Relaxed surfaces of YFe2Al2C (P4/mmm)

Miller indices refer to the conventional cell with roughly a = 3.9 Å, c = 5.4 Å. A slab's termination, or an adsorbate's site, needn't be the most stable one. Unless it was free, the lattice is the bulk crystal's, which may come from another functional.

A (001) slab (12 Al, 6 C, 12 Fe and 6 Y atoms), relaxed in PBEsol:
36
Lattice="3.8162 0 0 0 7.6323 0 0 0 31.8095" pbc="T T F"
Y 0 0 8.015
Al 1.908 2.181 8.784
Al 1.908 5.451 8.784
C 0 0 10.432
Fe 1.908 0 10.366
Fe 0 1.924 10.416
C 0 3.816 10.403
Fe 0 5.709 10.416
Fe 1.908 3.816 10.516
Al 1.908 1.861 11.854
Al 1.908 5.771 11.854
Y 0 3.816 13.141
Y 0 0 13.17
Al 1.908 1.902 14.446
Al 1.908 5.73 14.446
C 0 0 15.912
Fe 1.908 0 15.917
Fe 0 1.908 15.905
C 0 3.816 15.898
Fe 1.908 3.816 15.893
Fe 0 5.724 15.905
Al 1.908 1.914 17.363
Al 1.908 5.719 17.363
Y 0 3.816 18.639
Y 0 0 18.669
Al 1.908 1.955 19.956
Al 1.908 5.677 19.956
Fe 1.908 0 21.294
C 0 0 21.407
Fe 0 1.893 21.393
C 0 3.816 21.377
Fe 1.908 3.816 21.443
Fe 0 5.74 21.393
Al 1.908 1.635 23.025
Al 1.908 5.998 23.025
Y 0 3.816 23.795

A (001) slab (6 Al, 3 C, 6 Fe and 3 Y atoms), relaxed in PBEsol with the first 8 atoms held:
18
Lattice="3.8162 0 0 0 3.8162 0 0 0 30.514" pbc="T T F"
Al 1.908 1.908 11.858
Y 0 0 13.153
Al 1.908 1.908 14.449
C 0 0 15.905
Fe 1.908 0 15.905
Fe 0 1.908 15.905
Al 1.908 1.908 17.361
Y 0 0 18.656
Y 0 0 7.923
Al 1.908 1.908 8.891
Fe 1.908 0 10.389
Fe 0 1.908 10.389
C 0 0 10.462
Al 1.908 1.908 19.957
C 0 0 21.367
Fe 1.908 0 21.399
Fe 0 1.908 21.399
Al 1.908 1.908 22.893

A (100) slab (8 Al, 4 C, 8 Fe and 4 Y atoms), relaxed in PBEsol with the first 12 atoms held:
24
Lattice="3.8162 0 0 0 5.5032 0 0 0 28.6566" pbc="T T F"
Y 0 0 11.466
C 0 2.752 11.466
Fe 1.908 2.752 11.466
Al 1.908 1.295 13.374
Fe 0 2.752 13.374
Al 1.908 4.208 13.374
Y 0 0 15.282
C 0 2.752 15.282
Fe 1.908 2.752 15.282
Al 1.908 1.295 17.19
Fe 0 2.752 17.19
Al 1.908 4.208 17.19
Y 0 0 7.58
C 0 2.752 7.58
Fe 1.908 2.752 7.731
Al 1.908 1.289 9.544
Al 1.908 4.214 9.544
Fe 0 2.752 9.585
C 0 2.752 19.065
Fe 1.908 2.752 19.092
Y 0 0 19.319
Fe 0 2.752 20.803
Al 1.908 1.399 21.36
Al 1.908 4.104 21.36

A (102) slab (20 Al, 10 C, 20 Fe and 10 Y atoms), relaxed in PBEsol:
60
Lattice="7.6323 0 0 0 9.4094 0 0 0 26.4595" pbc="T T F"
Fe 0 0.165 8.244
Al 2.311 0.93 8.462
Al 5.321 0.93 8.462
Al 1.831 5.712 8.548
Al 5.802 5.712 8.548
Y 0 3.275 8.832
Y 3.816 3.556 8.891
C 0 7.956 8.864
C 3.816 8.168 8.9
Fe 1.987 8.064 9.025
Fe 5.646 8.064 9.025
Fe 3.816 6.428 9.908
Fe 0 6.411 9.953
Y 0 0.14 10.919
Al 1.959 2.4 10.871
Al 5.673 2.4 10.871
C 0 4.803 10.953
Fe 1.904 4.816 10.954
Fe 5.729 4.816 10.954
C 3.816 4.888 10.991
Y 3.816 0.105 11.051
Al 1.905 7.187 11.149
Al 5.728 7.187 11.149
Fe 0 3.227 12.047
Fe 3.816 3.293 12.116
C 0 1.71 13.213
Fe 1.908 1.732 13.23
Fe 5.724 1.732 13.23
C 3.816 1.755 13.247
Al 1.895 4.136 13.236
Al 5.738 4.136 13.236
Y 0 6.441 13.234
Y 3.816 6.433 13.226
Al 1.922 8.738 13.223
Al 5.711 8.738 13.223
Fe 0 0.172 14.344
Fe 3.816 0.238 14.412
Al 1.912 5.687 15.311
Al 5.721 5.687 15.311
Y 0 3.36 15.408
Y 3.816 3.325 15.541
C 0 7.986 15.469
Fe 1.913 8.058 15.506
C 3.816 8.071 15.506
Fe 5.72 8.058 15.506
Al 1.857 1.065 15.588
Al 5.776 1.065 15.588
Fe 3.816 6.463 16.506
Fe 0 6.446 16.552
Fe 1.829 4.81 17.435
Fe 5.803 4.81 17.435
Y 3.816 0.19 17.628
C 0 4.706 17.559
C 3.816 4.919 17.595
Y 0 9.318 17.569
Al 1.985 7.163 17.912
Al 5.647 7.163 17.912
Al 1.505 2.535 17.998
Al 6.127 2.535 17.998
Fe 3.816 3.3 18.216

A (103) slab (28 Al, 14 C, 28 Fe and 14 Y atoms), relaxed in PBEsol:
84
Lattice="7.6323 0 0 0 12.7025 0 0 0 26.8731" pbc="T T F"
Y 0 0.276 7.935
Al 2.101 2.344 8.021
Al 5.532 2.344 8.021
Fe 3.816 6.295 8.199
C 3.816 4.617 8.62
C 0 4.793 8.65
Al 1.512 7.004 8.586
Al 6.121 7.004 8.586
Fe 1.828 4.663 8.76
Fe 5.804 4.663 8.76
Fe 0 2.899 9.324
Y 3.816 9.138 9.326
Y 0 9.538 9.446
Al 2.121 11.626 9.421
Al 5.511 11.626 9.421
Fe 3.816 2.963 9.518
Fe 1.936 1.207 10.18
C 3.816 1.183 10.172
Fe 5.697 1.207 10.18
C 0 1.251 10.185
Al 1.856 3.496 10.74
Al 5.776 3.496 10.74
Y 3.816 5.833 10.879
Fe 0 12.198 10.876
Y 0 5.8 11.007
Fe 3.816 12.182 11.01
Al 1.848 8.079 11.22
Al 5.784 8.079 11.22
C 3.816 10.429 11.706
C 0 10.485 11.737
Fe 1.904 10.459 11.692
Fe 5.728 10.459 11.692
Al 1.875 0.1 12.257
Al 5.757 0.1 12.257
Fe 3.816 8.686 12.504
Fe 0 8.734 12.601
Y 0 2.382 12.7
Y 3.816 2.39 12.652
Al 1.888 4.652 13.039
Al 5.744 4.652 13.039
Fe 1.908 7.016 13.437
C 3.816 6.998 13.408
Fe 5.724 7.016 13.437
C 0 7.034 13.465
Al 1.928 9.379 13.834
Al 5.704 9.379 13.834
Y 0 11.641 14.222
Y 3.816 11.65 14.174
Fe 3.816 5.297 14.272
Fe 0 5.345 14.369
Al 1.941 1.229 14.616
Al 5.691 1.229 14.616
C 3.816 3.546 15.136
C 0 3.602 15.168
Fe 1.912 3.573 15.182
Fe 5.72 3.573 15.182
Al 1.968 5.953 15.653
Al 5.664 5.953 15.653
Fe 0 1.85 15.864
Y 3.816 8.232 15.866
Fe 3.816 1.833 15.997
Y 0 8.198 15.994
Al 1.96 10.536 16.133
Al 5.672 10.536 16.133
C 0 0.146 16.701
Fe 1.88 0.122 16.693
C 3.816 0.078 16.688
Fe 5.752 0.122 16.693
Y 3.816 4.494 17.427
Fe 0 11.068 17.355
Al 1.695 2.405 17.452
Al 5.937 2.405 17.452
Y 0 4.894 17.548
Fe 3.816 11.132 17.549
Fe 1.988 9.368 18.113
Fe 5.644 9.368 18.113
C 3.816 9.238 18.223
Al 2.305 7.027 18.287
Al 5.328 7.027 18.287
C 0 9.414 18.253
Fe 0 7.736 18.674
Y 3.816 1.053 18.938
Al 1.715 11.687 18.852
Al 5.917 11.687 18.852
